Relaxed structures from a DFT study of the reaction N-H* + GaMe3 → N-GaMe2* + CH4 (first ligand exchange) on Si(100)-(2×1), with one NH2 and one H on each dimer, and every NH2 on the same side of the row

They can include metastable forms, forms that only their symmetry keeps from distorting, and reference structures, such as a clean host or a free molecule. Many lattices were held, and may come from another functional. Learned potentials proposed many of the starting structures, and made any amorphous part.

A slab (2 C, 1 Ga, 33 H, 4 N and 56 Si atoms), relaxed in r2SCAN+rVV10 with the first 32 atoms held:
96
Lattice="10.8715 0 0 0 10.8715 0 0 0 30" pbc="T T F"
H 0.806 0.806 6.005
H 6.239 0.804 6
H 1.912 1.912 6.005
H 7.35 1.914 6
H 3.524 3.524 6.005
H 8.957 3.522 6
H 4.63 4.63 6.005
H 10.068 4.632 6
H 0.804 6.239 6
H 6.242 6.242 6.005
H 7.348 7.348 6.005
H 1.914 7.35 6
H 3.522 8.957 6
H 8.959 8.959 6.005
H 4.632 10.068 6
H 10.066 10.066 6.005
Si 0 0 6.928
Si 5.436 0 6.928
Si 2.718 2.718 6.928
Si 8.154 2.718 6.928
Si 0 5.436 6.928
Si 5.436 5.436 6.928
Si 2.718 8.154 6.928
Si 8.154 8.154 6.928
Si 4.077 1.359 8.287
Si 9.513 1.359 8.287
Si 1.359 4.077 8.287
Si 6.795 4.077 8.287
Si 4.077 6.795 8.287
Si 9.513 6.795 8.287
Si 1.359 9.513 8.287
Si 6.795 9.513 8.287
Si 8.129 0.022 9.642
Si 5.451 2.696 9.642
Si 10.85 2.741 9.642
Si 8.177 5.419 9.642
Si 2.694 5.46 9.643
Si 0.022 8.124 9.639
Si 5.412 8.177 9.645
Si 2.749 10.849 9.64
Si 1.371 1.362 10.909
Si 4.071 4.077 10.923
Si 6.798 6.802 10.922
Si 9.509 9.501 10.908
Si 6.784 1.355 11.075
Si 9.514 4.083 11.076
Si 1.358 6.793 11.083
Si 4.077 9.513 11.086
Si 5.447 5.426 12.229
Si 8.151 8.163 12.249
Si 0.029 10.843 12.197
Si 2.708 2.725 12.251
Si 8.153 2.713 12.454
Si 0.003 5.434 12.488
Si 2.72 8.148 12.482
Si 5.439 10.865 12.492
Si 9.574 1.234 13.631
Si 3.996 1.431 13.725
Si 6.737 4.143 13.72
Si 4.16 6.713 13.707
Si 9.44 6.873 13.724
Si 1.281 9.572 13.732
Si 1.428 4.01 13.765
Si 6.879 9.45 13.757
Si 2.203 0.502 14.942
Si 0.449 2.164 14.884
Si 4.942 3.217 14.932
Si 7.639 5.952 14.926
Si 10.345 8.672 14.948
Si 3.257 4.942 14.976
Si 5.911 7.669 14.962
Si 8.652 10.416 15.005
H 2.579 0.167 16.347
H 5.308 2.848 16.338
H 8.023 5.563 16.323
H 10.746 8.251 16.326
N 10.638 2.497 16.537
H 9.972 3.268 16.483
N 5.34 8.165 16.517
N 8.297 0.123 16.576
N 3.037 5.445 16.633
H 7.362 0.512 16.661
H 2.342 6.152 16.837
H 4.802 7.486 17.043
H 5.969 8.678 17.122
H 0.484 2.799 17.196
H 3.049 4.744 17.361
H 0.627 10.222 17.546
Ga 9.516 1.01 17.755
C 0.147 10.769 18.36
H 8.705 3.313 18.655
H 7.442 2.099 18.823
H 0.915 0.494 18.862
C 8.52 2.265 18.912
H 10.651 10.032 19.08
H 8.789 2.137 19.965

A slab (2 C, 1 Ga, 33 H, 4 N and 56 Si atoms), relaxed in r2SCAN+rVV10 with the first 32 atoms held:
96
Lattice="10.8715 0 0 0 10.8715 0 0 0 30" pbc="T T F"
H 0.806 0.806 6.006
H 6.239 0.804 6
H 1.912 1.912 6.006
H 7.35 1.914 6
H 3.524 3.524 6.006
H 8.957 3.522 6
H 4.63 4.63 6.006
H 10.068 4.632 6
H 0.804 6.239 6
H 6.242 6.242 6.006
H 7.348 7.348 6.006
H 1.914 7.35 6
H 3.522 8.957 6
H 8.959 8.959 6.006
H 4.632 10.068 6
H 10.066 10.066 6.006
Si 0 0 6.928
Si 5.436 0 6.928
Si 2.718 2.718 6.928
Si 8.154 2.718 6.928
Si 0 5.436 6.928
Si 5.436 5.436 6.928
Si 2.718 8.154 6.928
Si 8.154 8.154 6.928
Si 4.077 1.359 8.287
Si 9.513 1.359 8.287
Si 1.359 4.077 8.287
Si 6.795 4.077 8.287
Si 4.077 6.795 8.287
Si 9.513 6.795 8.287
Si 1.359 9.513 8.287
Si 6.795 9.513 8.287
Si 8.131 0.024 9.641
Si 5.45 2.699 9.644
Si 10.849 2.742 9.643
Si 8.177 5.417 9.642
Si 2.695 5.459 9.645
Si 0.026 8.121 9.639
Si 5.412 8.178 9.642
Si 2.746 10.85 9.64
Si 1.37 1.364 10.911
Si 4.067 4.076 10.93
Si 6.792 6.796 10.919
Si 9.513 9.502 10.902
Si 6.79 1.363 11.074
Si 9.517 4.085 11.079
Si 1.359 6.789 11.088
Si 4.077 9.511 11.082
Si 5.442 5.431 12.238
Si 8.154 8.157 12.233
Si 0.026 10.844 12.197
Si 2.7 2.727 12.257
Si 5.436 0.004 12.477
Si 8.158 2.718 12.46
Si 0.012 5.423 12.497
Si 2.727 8.143 12.483
Si 9.64 1.298 13.639
Si 3.996 1.43 13.721
Si 6.731 4.144 13.724
Si 4.173 6.727 13.731
Si 9.437 6.868 13.716
Si 6.876 9.453 13.73
Si 1.301 9.586 13.722
Si 1.427 3.996 13.784
Si 2.203 0.515 14.945
Si 4.931 3.219 14.932
Si 7.649 5.942 14.939
Si 10.367 8.662 14.926
Si 8.706 10.415 14.883
Si 0.459 2.208 15.022
Si 3.246 4.953 14.98
Si 5.963 7.67 14.976
H 2.636 0.11 16.318
H 5.316 2.834 16.329
H 8.032 5.567 16.337
H 10.713 8.273 16.326
N 8.363 0.176 16.546
H 7.607 0.861 16.51
N 10.753 2.508 16.603
N 2.999 5.458 16.629
N 5.674 8.178 16.62
H 10.374 3.442 16.731
H 5.081 8.994 16.733
H 2.484 6.319 16.769
H 8.032 10.307 17.165
H 2.656 4.76 17.278
H 5.347 7.454 17.252
H 0.721 10.189 17.502
Ga 9.883 1.248 17.759
C 0.133 10.609 18.321
H 7.977 2.879 18.355
H 10.403 9.804 18.752
C 8.623 2.208 18.931
H 0.836 0.075 19.089
H 7.982 1.524 19.495
H 9.163 2.821 19.658
